Relaxed surfaces of Sc5N4Zr5 (P-3m1)

Miller indices refer to the conventional cell with roughly a = 3.2 Å, c = 25.9 Å. A slab's termination, or an adsorbate's site, needn't be the most stable one. Unless it was free, the lattice is the bulk crystal's, which may come from another functional.

A (0001) slab (4 N, 5 Sc and 5 Zr atoms), relaxed in r2SCAN with the first 8 atoms held:
14
Lattice="3.2099 0 0 -1.605 2.7799 0 0 0 38.2804" pbc="T T F"
Zr 0 0 12.658
Zr 0 1.853 15.271
Zr 0 0 17.816
Sc 0 1.853 20.643
N 0 0 21.764
Sc 1.605 0.927 23.184
N 0 1.853 24.4
Sc 0 0 25.712
Zr 3.198 0.007 7.522
Zr 1.586 0.938 9.969
N 1.605 0.927 27.01
Sc 0 1.853 28.238
N 0 0 29.653
Sc 1.605 0.927 30.78

A (10-16) slab (20 N, 25 Sc and 25 Zr atoms), relaxed in r2SCAN:
70
Lattice="3.2099 0 0 0 30.9798 0 0 0 25.2395" pbc="T T F"
Sc 0 3.161 7.603
Zr 0 6.476 7.634
N 1.605 1.809 7.843
Zr 1.605 15.647 7.755
Sc 0 0.097 7.995
Zr 1.605 12.414 8.017
N 1.605 29.618 8.03
N 1.605 26.452 8.131
Sc 0 28.021 8.14
Zr 1.605 9.189 8.184
Sc 0 21.904 8.223
N 1.605 23.264 8.174
Sc 0 24.963 8.213
Zr 0 18.254 8.336
Zr 1.605 5.115 9.857
Sc 1.605 1.816 10.041
Zr 0 14.217 9.961
N 0 0.328 10.173
Zr 0 10.973 10.202
N 0 28.108 10.298
Sc 1.605 29.655 10.262
N 0 21.717 10.377
Sc 1.605 23.39 10.438
N 0 24.926 10.359
Sc 1.605 26.532 10.373
Zr 0 7.78 10.455
Sc 1.605 20.248 10.49
Zr 1.605 16.883 10.587
Zr 0 3.686 12.3
Sc 0 0.296 12.391
Zr 1.605 12.692 12.393
Sc 0 28.147 12.545
N 1.605 29.812 12.539
Zr 1.605 9.503 12.62
N 1.605 23.392 12.642
Sc 0 24.993 12.62
N 1.605 26.595 12.598
N 1.605 20.174 12.701
Sc 0 21.84 12.695
Zr 1.605 6.315 12.846
Sc 0 18.71 12.848
Zr 0 15.321 12.939
Zr 1.605 2.124 14.653
Sc 1.605 29.738 14.749
Zr 0 11.227 14.785
Sc 1.605 26.596 14.801
N 0 21.879 14.941
Sc 1.605 23.454 14.867
N 0 25.06 14.881
N 0 28.269 14.863
Zr 0 8.034 15.038
Sc 1.605 20.331 14.978
N 0 18.679 15.066
Sc 1.605 17.191 15.198
Zr 0 4.789 15.279
Zr 1.605 13.892 15.382
Zr 0 0.752 16.903
Sc 0 25.023 17.027
Sc 0 28.083 17.016
Zr 1.605 9.818 17.056
Sc 0 21.965 17.1
N 1.605 23.535 17.108
N 1.605 26.723 17.065
Zr 1.605 6.593 17.222
Sc 0 18.909 17.244
N 1.605 20.368 17.209
N 1.605 17.197 17.397
Zr 1.605 3.36 17.484
Zr 0 12.531 17.605
Sc 0 15.846 17.636

A (10-12) slab (16 N, 20 Sc and 20 Zr atoms), relaxed in r2SCAN with the first 24 atoms held:
56
Lattice="3.2099 0 0 0 26.692 0 0 0 28.2955" pbc="T T F"
Zr 0 6.564 11.714
N 1.605 21.094 11.966
N 0 26.431 12.155
Sc 0 19.804 12.639
Zr 0 11.609 12.788
Sc 1.605 24.955 12.788
Sc 0 3.414 12.938
N 0 23.479 13.421
N 1.605 2.124 13.611
Zr 0 16.654 13.863
Zr 0 8.667 14.057
Sc 1.605 22.097 14.075
Sc 0 0.542 14.221
Zr 1.605 13.971 14.239
Zr 1.605 5.985 14.433
N 0 20.515 14.685
N 1.605 25.852 14.874
Sc 1.605 19.225 15.358
Zr 1.605 11.03 15.507
Sc 0 24.376 15.507
Sc 1.605 2.835 15.657
N 1.605 22.9 16.14
N 0 1.545 16.329
Zr 1.605 16.075 16.582
Sc 0 4.309 7.477
N 1.605 3.14 8.128
Zr 0 9.609 8.644
Sc 0 1.626 8.928
Zr 1.605 6.985 9.079
N 1.605 0.272 9.5
Zr 1.605 11.918 10.02
Sc 1.605 4.028 10.212
Sc 0 25.51 10.184
N 1.605 24.056 10.777
N 0 2.655 10.863
Zr 1.605 9.229 11.338
Zr 1.605 16.924 11.331
Sc 0 22.646 11.402
Sc 1.605 1.145 11.537
Zr 0 14.405 11.57
Zr 1.605 8.234 16.725
Sc 0 21.494 16.759
Sc 1.605 26.685 16.894
Zr 0 5.715 16.964
Zr 0 13.41 16.957
N 1.605 19.984 17.433
N 0 25.275 17.519
Sc 0 18.611 18.084
Sc 1.605 23.821 18.112
Zr 0 10.721 18.275
N 0 22.367 18.796
Zr 0 15.654 19.217
Sc 1.605 21.013 19.368
Zr 1.605 13.029 19.651
N 0 19.499 20.167
Sc 1.605 18.33 20.818

A (10-13) slab (16 N, 20 Sc and 20 Zr atoms), relaxed in r2SCAN with the first 26 atoms held:
56
Lattice="3.2099 0 0 1.605 27.4062 0 0 0 27.9342" pbc="T T F"
N 1.605 26.4 11.653
Zr 1.605 8.536 11.783
Zr 3.21 5.829 11.891
Sc 3.21 24.868 12.136
Zr 1.605 16.502 12.382
Zr 3.21 13.795 12.49
N 1.605 23.337 12.62
Sc 3.21 2.573 12.796
Sc 3.21 21.897 13.133
N 1.605 1.223 13.338
Zr 3.21 10.742 13.46
N 1.605 20.262 13.583
Sc 1.605 26.994 13.788
Sc 3.21 18.912 14.125
N 3.21 25.554 14.301
Zr 3.21 7.69 14.431
Zr 1.605 4.983 14.539
Sc 1.605 24.023 14.784
Zr 3.21 15.656 15.03
Zr 1.605 12.949 15.138
N 3.21 22.491 15.268
Sc 1.605 1.727 15.444
Sc 1.605 21.051 15.781
N 3.21 0.377 15.986
Zr 1.605 9.897 16.108
N 3.21 19.416 16.231
Sc 3.21 4.033 7.466
N 1.605 2.798 7.993
Sc 3.21 1.213 8.63
N 3.21 27.205 9.064
Zr 3.21 9.239 9.181
Zr 1.605 6.545 9.322
Sc 1.605 25.707 9.597
N 3.21 24.18 10.044
Sc 1.605 3.464 10.151
Sc 1.605 22.764 10.54
N 3.21 2.031 10.659
Zr 1.605 11.414 10.792
N 3.21 21.14 11.009
Sc 1.605 0.461 11.179
Sc 1.605 19.845 11.447
Sc 3.21 26.181 16.393
Sc 1.605 18.031 16.766
N 1.605 24.707 16.886
Zr 3.21 4.466 17.03
Zr 1.605 6.996 17.047
Sc 3.21 23.21 17.331
Zr 3.21 12.18 17.736
Zr 1.605 14.888 17.738
N 1.605 21.664 17.871
Sc 3.21 20.246 18.295
Zr 3.21 9.36 18.802
N 1.605 18.641 18.886
Sc 3.21 17.381 19.443
Zr 1.605 11.595 20.338
Zr 3.21 14.175 20.26
